Relaxed surfaces of Ca2SrNOF (Pnma)

Miller indices refer to the conventional cell with roughly a = 7.2 Å, b = 3.6 Å, c = 15.1 Å. A slab's termination, or an adsorbate's site, needn't be the most stable one. Unless it was free, the lattice is the bulk crystal's, which may come from another functional.

A (001) slab (8 Ca, 4 F, 4 N, 4 O and 4 Sr atoms), relaxed in r2SCAN:
24
Lattice="3.5856 0 0 0 7.1367 0 0 0 27.8731" pbc="T T F"
Sr 2.689 2.573 7.678
N 0.896 0.876 7.851
F 0.896 4.588 7.856
Ca 2.689 6.46 7.884
Ca 0.896 0.966 10.126
O 2.689 2.725 10.215
O 2.689 6.271 10.179
Ca 0.896 4.46 10.31
F 0.896 1.004 12.59
Sr 2.689 6.187 12.627
Ca 2.689 2.897 12.704
N 0.896 4.505 12.688
Sr 0.896 0.95 15.246
N 2.689 2.631 15.185
Ca 0.896 4.24 15.169
F 2.689 6.133 15.283
Ca 2.689 2.677 17.563
O 0.896 0.866 17.694
O 0.896 4.411 17.658
Ca 2.689 6.171 17.747
Ca 0.896 0.676 19.99
F 2.689 2.549 20.017
N 2.689 6.261 20.022
Sr 0.896 4.564 20.195

A (210) slab (40 Ca, 20 F, 20 N, 20 O and 20 Sr atoms), relaxed in r2SCAN:
120
Lattice="10.1173 0 0 0 14.9315 0 0 0 25.8133" pbc="T T F"
Sr 7.5 1.396 7.641
Sr 2.442 6.07 7.641
Ca 9.929 8.716 7.78
F 2.527 8.762 7.763
Sr 5.22 8.823 7.796
Sr 0.161 13.574 7.796
F 7.586 13.635 7.763
Ca 4.87 13.682 7.78
F 0.002 1.392 7.939
F 5.061 6.074 7.939
N 7.655 8.749 7.94
N 2.596 13.648 7.94
Ca 2.728 1.232 8.014
N 5.15 1.248 7.98
N 0.091 6.217 7.98
Ca 7.787 6.234 8.014
Ca 5.056 3.633 8.121
O 2.583 3.721 8.081
O 7.642 3.745 8.081
Ca 10.114 3.833 8.121
O 0.058 11.085 8.076
Ca 7.651 11.058 8.079
Ca 2.592 11.34 8.079
O 5.116 11.312 8.076
F 7.71 1.336 10.262
F 2.652 6.129 10.262
N 5.047 8.702 10.3
Ca 7.452 8.669 10.277
F 10.07 8.803 10.318
F 5.012 13.595 10.318
Ca 2.393 13.728 10.277
N 10.106 13.695 10.3
N 2.582 1.25 10.428
Sr 5.054 1.269 10.396
Ca 2.546 3.625 10.435
O 0.031 3.699 10.44
O 5.09 3.767 10.44
Ca 7.605 3.84 10.435
N 7.641 6.216 10.428
Sr 10.112 6.196 10.396
Sr 2.599 8.739 10.367
Ca 5.089 11.071 10.405
O 2.547 11.238 10.42
O 7.606 11.159 10.42
Ca 0.03 11.326 10.405
Sr 7.657 13.658 10.367
Ca 0.149 1.218 10.494
Ca 5.207 6.248 10.494
Ca 4.902 8.688 12.716
Ca 9.96 13.71 12.716
F 7.516 8.822 12.815
F 2.457 13.575 12.815
Sr 2.473 1.324 12.873
Ca 10.1 3.593 12.928
O 7.587 3.663 12.911
O 2.529 3.803 12.911
Ca 5.042 3.873 12.928
Sr 7.532 6.142 12.873
N 2.495 8.692 12.858
Sr 0.044 8.789 12.94
Ca 2.534 11.059 12.886
O 5.047 11.129 12.902
Ca 7.593 11.338 12.886
O 10.106 11.269 12.902
Sr 5.103 13.608 12.94
N 7.554 13.705 12.858
N 0.022 1.226 12.956
F 5.119 1.356 12.999
F 0.06 6.109 12.999
N 5.081 6.24 12.956
Ca 7.733 1.222 13.097
Ca 2.674 6.244 13.097
Ca 2.368 8.683 15.319
Ca 7.427 13.714 15.319
Sr 10.036 1.273 15.446
Ca 7.545 3.605 15.408
O 5.029 3.693 15.393
O 10.087 3.772 15.393
Ca 2.487 3.861 15.408
Sr 4.977 6.193 15.446
Sr 7.581 8.735 15.417
N 10.052 8.716 15.386
Ca 10.088 11.091 15.378
O 2.486 11.165 15.373
O 7.544 11.232 15.373
Ca 5.03 11.306 15.378
Sr 2.522 13.662 15.417
N 4.993 13.681 15.386
Ca 5.183 1.204 15.537
N 7.587 1.237 15.513
F 2.564 1.337 15.495
F 7.623 6.129 15.495
N 2.528 6.229 15.513
Ca 0.124 6.262 15.537
F 4.924 8.802 15.551
F 9.983 13.595 15.551
O 2.459 3.62 17.737
Ca 4.983 3.592 17.734
O 7.518 3.846 17.737
Ca 10.042 3.874 17.734
Ca 7.579 11.099 17.692
O 4.993 11.211 17.732
O 10.051 11.186 17.732
Ca 2.52 11.299 17.692
N 7.485 8.714 17.833
Ca 9.906 8.697 17.8
N 2.426 13.683 17.833
Ca 4.848 13.7 17.8
N 4.979 1.283 17.874
N 10.038 6.182 17.874
F 2.515 8.858 17.874
F 7.573 13.539 17.874
Ca 2.705 1.25 18.033
F 10.107 1.296 18.05
Sr 7.415 1.357 18.017
Sr 2.356 6.108 18.017
F 5.049 6.17 18.05
Ca 7.764 6.216 18.033
Sr 5.134 8.862 18.173
Sr 0.075 13.536 18.173

A (001) slab (16 Ca, 8 F, 8 N, 8 O and 8 Sr atoms), relaxed in r2SCAN with the first 24 atoms held:
48
Lattice="3.5856 0 0 0 7.1367 0 0 0 42.8047" pbc="T T F"
N 2.689 2.634 15.19
Ca 0.896 4.252 15.166
Sr 0.896 0.968 15.26
F 2.689 6.164 15.288
Ca 2.689 2.691 17.545
O 0.896 4.444 17.62
O 0.896 0.876 17.719
Ca 2.689 6.26 17.794
F 2.689 2.596 20.051
Sr 0.896 4.537 20.079
N 2.689 6.202 20.149
Ca 0.896 0.683 20.173
Ca 2.689 6.454 22.632
N 0.896 0.934 22.656
Sr 2.689 2.6 22.725
F 0.896 4.541 22.753
Ca 0.896 0.877 25.011
O 2.689 6.261 25.086
O 2.689 2.692 25.185
Ca 0.896 4.446 25.26
F 0.896 0.973 27.517
Sr 2.689 6.168 27.545
Ca 2.689 2.885 27.639
N 0.896 4.503 27.615
Sr 2.689 2.577 7.683
N 0.896 0.879 7.858
F 0.896 4.591 7.857
Ca 2.689 6.465 7.886
Ca 0.896 0.971 10.132
O 2.689 2.731 10.217
O 2.689 6.278 10.185
Ca 0.896 4.466 10.311
F 0.896 1.011 12.597
Sr 2.689 6.195 12.632
Ca 2.689 2.9 12.704
N 0.896 4.51 12.689
N 2.689 2.627 30.116
Ca 0.896 4.237 30.101
Sr 0.896 0.942 30.173
F 2.689 6.126 30.208
Ca 2.689 2.671 32.493
O 0.896 0.859 32.62
O 0.896 4.405 32.587
Ca 2.689 6.166 32.673
Ca 0.896 0.671 34.919
F 2.689 2.545 34.948
N 2.689 6.257 34.947
Sr 0.896 4.56 35.122
